Relaxed surfaces of KNaMg2H2F4 (Immm)

Miller indices refer to the conventional cell with roughly a = 7.7 Å, b = 7.9 Å, c = 8.0 Å. A slab's termination, or an adsorbate's site, needn't be the most stable one. Unless it was free, the lattice is the bulk crystal's, which may come from another functional.

A (100) slab (24 F, 12 H, 6 K, 12 Mg and 6 Na atoms), relaxed in r2SCAN with the first 20 atoms held:
60
Lattice="7.8505 0 0 0 7.9168 0 0 0 25.4171" pbc="T T F"
F 3.925 2.263 11.625
F 3.925 5.654 11.625
F 1.691 3.958 11.744
F 6.159 3.958 11.744
Mg 1.963 1.979 11.87
Mg 5.888 1.979 11.87
Mg 1.963 5.938 11.87
Mg 5.888 5.938 11.87
F 2.234 0 11.995
F 5.617 0 11.995
F 0 1.696 12.114
F 0 6.221 12.114
Na 0 0 13.792
Na 3.925 0 13.792
H 2.167 2.045 13.792
H 5.684 2.045 13.792
K 0 3.958 13.792
K 3.925 3.958 13.792
H 2.167 5.872 13.792
H 5.684 5.872 13.792
F 2.004 0 7.931
F 5.846 0 7.931
F 0 2.001 7.873
F 0 5.916 7.873
Mg 1.946 1.979 8.132
Mg 5.904 1.979 8.132
F 3.925 2.067 8.084
F 3.925 5.849 8.084
Mg 1.946 5.938 8.132
Mg 5.904 5.938 8.132
F 1.937 3.958 8.16
F 5.914 3.958 8.16
Na 0 3.958 9.766
Na 3.925 3.958 9.821
K 0 0 9.913
K 3.925 0 9.906
H 1.797 1.912 9.975
H 6.053 1.912 9.975
H 1.797 6.005 9.975
H 6.053 6.005 9.975
F 0 1.703 15.52
F 0 6.214 15.52
F 2.228 0 15.666
F 5.622 0 15.666
Mg 1.965 1.972 15.743
Mg 5.886 1.972 15.743
Mg 1.965 5.945 15.743
Mg 5.886 5.945 15.743
F 1.731 3.958 15.767
F 6.119 3.958 15.767
F 3.925 2.224 15.903
F 3.925 5.693 15.903
Na 0 3.958 17.404
Na 3.925 3.958 17.371
K 0 0 17.702
K 3.925 0 17.733
H 1.84 2.039 17.711
H 6.01 2.039 17.711
H 1.84 5.878 17.711
H 6.01 5.878 17.711

A (100) slab (24 F, 12 H, 6 K, 12 Mg and 6 Na atoms), relaxed in r2SCAN with the first 28 atoms held:
60
Lattice="7.8505 0 0 0 7.9168 0 0 0 27.0952" pbc="T T F"
F 2.234 0 11.499
F 5.617 0 11.499
Mg 1.963 1.979 11.625
Mg 5.888 1.979 11.625
Mg 1.963 5.938 11.625
Mg 5.888 5.938 11.625
F 1.691 3.958 11.751
F 6.159 3.958 11.751
F 3.925 2.263 11.87
F 3.925 5.654 11.87
K 0 0 13.548
K 3.925 0 13.548
H 1.758 1.914 13.548
H 6.092 1.914 13.548
Na 0 3.958 13.548
Na 3.925 3.958 13.548
H 1.758 6.003 13.548
H 6.092 6.003 13.548
F 3.925 2.263 15.226
F 3.925 5.654 15.226
F 1.691 3.958 15.344
F 6.159 3.958 15.344
Mg 1.963 1.979 15.47
Mg 5.888 1.979 15.47
Mg 1.963 5.938 15.47
Mg 5.888 5.938 15.47
F 2.234 0 15.596
F 5.617 0 15.596
F 6.732 2.519 6.791
F 6.732 5.398 6.791
K 0.759 3.958 7.374
F 4.731 0 7.765
Mg 6.009 1.424 8.01
Mg 6.009 6.493 8.01
F 7.25 0 8.245
H 2.189 1.88 9.631
H 5.522 2.049 9.624
H 5.522 5.868 9.624
H 2.189 6.037 9.631
Na 3.763 0 9.849
K 3.802 3.958 9.831
Na 0.622 0 9.955
F 7.841 1.64 11.403
F 7.841 6.277 11.403
F 7.841 1.64 15.693
F 7.841 6.277 15.693
Na 0.622 0 17.14
Na 3.763 0 17.247
K 3.802 3.958 17.264
H 2.189 1.88 17.464
H 5.522 2.049 17.472
H 5.522 5.868 17.472
H 2.189 6.037 17.464
F 7.25 0 18.85
Mg 6.009 1.424 19.085
Mg 6.009 6.493 19.085
F 4.731 0 19.33
K 0.759 3.958 19.722
F 6.732 2.519 20.305
F 6.732 5.398 20.305

A (010) slab (24 F, 12 H, 6 K, 12 Mg and 6 Na atoms), relaxed in r2SCAN with the first 20 atoms held:
60
Lattice="7.6901 0 0 0 7.9168 0 0 0 25.6444" pbc="T T F"
K 0 0 11.705
Na 3.845 0 11.705
F 2.167 1.696 11.705
F 5.523 1.696 11.705
Na 0 3.958 11.705
K 3.845 3.958 11.705
F 2.167 6.221 11.705
F 5.523 6.221 11.705
F 1.797 3.958 13.397
F 5.894 3.958 13.397
H 0 1.914 13.464
H 0 6.003 13.464
Mg 1.923 1.979 13.668
Mg 5.768 1.979 13.668
Mg 1.923 5.938 13.668
Mg 5.768 5.938 13.668
F 2.048 0 13.939
F 5.642 0 13.939
H 3.845 2.045 13.872
H 3.845 5.872 13.872
K 3.845 3.958 7.645
K 0 0 7.65
F 1.698 2.224 7.798
F 5.992 2.224 7.798
F 1.698 5.693 7.798
F 5.992 5.693 7.798
Na 0 3.958 8.077
Na 3.845 0 8.286
F 1.951 0 9.508
F 5.739 0 9.508
H 3.845 1.979 9.526
H 3.845 5.938 9.526
Mg 1.894 1.994 9.733
Mg 5.796 1.994 9.733
Mg 1.894 5.923 9.733
Mg 5.796 5.923 9.733
H 0 1.989 9.988
F 1.82 3.958 10.02
F 5.87 3.958 10.02
H 0 5.928 9.988
F 1.67 2.233 15.626
F 6.02 2.233 15.626
F 1.67 5.684 15.626
F 6.02 5.684 15.626
K 0 0 15.654
Na 3.845 0 15.697
Na 0 3.958 15.652
K 3.845 3.958 15.752
F 2.045 0 17.335
F 5.645 0 17.335
Mg 1.882 1.993 17.56
Mg 5.808 1.993 17.56
Mg 1.882 5.924 17.56
Mg 5.808 5.924 17.56
H 3.845 1.991 17.657
F 1.854 3.958 17.726
F 5.836 3.958 17.726
H 3.845 5.926 17.657
H 0 1.836 17.977
H 0 6.081 17.977

A (001) slab (24 F, 12 H, 6 K, 12 Mg and 6 Na atoms), relaxed in r2SCAN with the first 20 atoms held:
60
Lattice="7.6901 0 0 0 7.8505 0 0 0 25.7397" pbc="T T F"
F 1.678 3.925 11.738
F 6.012 3.925 11.738
Mg 1.923 1.963 12.022
Mg 5.768 1.963 12.022
H 3.845 2.167 11.956
H 3.845 5.684 11.956
Mg 1.923 5.888 12.022
Mg 5.768 5.888 12.022
H 0 1.758 12.088
H 0 6.092 12.088
F 2.167 0 12.306
F 5.523 0 12.306
K 0 0 14.001
Na 3.845 0 14.001
F 2.048 2.234 14.001
F 5.642 2.234 14.001
K 0 3.925 14.001
Na 3.845 3.925 14.001
F 2.048 5.617 14.001
F 5.642 5.617 14.001
H 0 1.939 7.742
H 0 5.912 7.742
H 3.845 2.049 7.924
H 3.845 5.802 7.924
F 1.93 0 7.954
F 5.76 0 7.954
Mg 1.869 1.95 8.095
Mg 5.822 1.95 8.095
Mg 1.869 5.901 8.095
Mg 5.822 5.901 8.095
F 1.786 3.925 8.292
F 5.904 3.925 8.292
Na 0 0 9.892
K 3.845 0 9.989
F 1.767 1.74 10.043
F 5.923 1.74 10.043
Na 0 3.925 10.021
K 3.845 3.925 9.979
F 1.767 6.111 10.043
F 5.923 6.111 10.043
F 2.157 0 15.716
F 5.533 0 15.716
H 0 1.79 15.902
H 0 6.06 15.902
Mg 1.94 1.961 15.994
Mg 5.75 1.961 15.994
Mg 1.94 5.89 15.994
Mg 5.75 5.89 15.994
H 3.845 2.163 16.071
H 3.845 5.687 16.071
F 1.73 3.925 16.209
F 5.96 3.925 16.209
Na 0 3.925 17.646
Na 0 0 17.719
F 1.786 1.772 17.948
F 5.904 1.772 17.948
F 1.786 6.078 17.948
F 5.904 6.078 17.948
K 3.845 0 17.979
K 3.845 3.925 18.027

A (110) slab (16 F, 8 H, 4 K, 8 Mg and 4 Na atoms), relaxed in r2SCAN with the first 16 atoms held:
40
Lattice="6.7721 0 0 -2.1445 6.4236 0 0 0 26.2295" pbc="T T F"
F 4.68 1.507 11.626
Mg 3.294 0.066 11.726
Na 6.68 0.066 11.726
K 2.222 3.278 11.726
Mg 5.608 3.278 11.726
F -0.236 5.049 11.825
H 0.084 2.46 12.956
H 2.321 5.565 12.956
F 2.461 1.016 13.274
F 4.443 3.767 13.274
F 6.72 0.038 14.193
Mg 1.019 1.705 14.472
Na 4.405 1.705 14.472
K -0.053 4.917 14.472
Mg 3.333 4.917 14.472
F 2.09 3.373 14.752
F 2.208 0.554 7.991
F 4.801 4.154 7.991
K 4.415 1.698 8.58
F 2.244 3.262 8.886
Na -0.073 4.931 8.903
F 6.484 0.208 9.201
Mg 1.163 1.584 9.163
Mg 3.493 4.819 9.163
F -0.112 2.808 10.061
F 1.929 5.64 10.061
H 1.973 0.983 10.688
H 4.32 4.241 10.688
F -0.478 2.417 15.561
F 2.184 6.112 15.561
H 1.927 1.059 16.138
H 4.233 4.26 16.138
Mg 3.289 0.088 17.148
Mg 5.586 3.276 17.148
F -0.217 5.035 17.105
Na 2.11 3.358 17.312
F 4.142 1.895 17.421
K 6.536 0.17 17.537
H 0.083 2.61 18.291
H 2.178 5.519 18.291
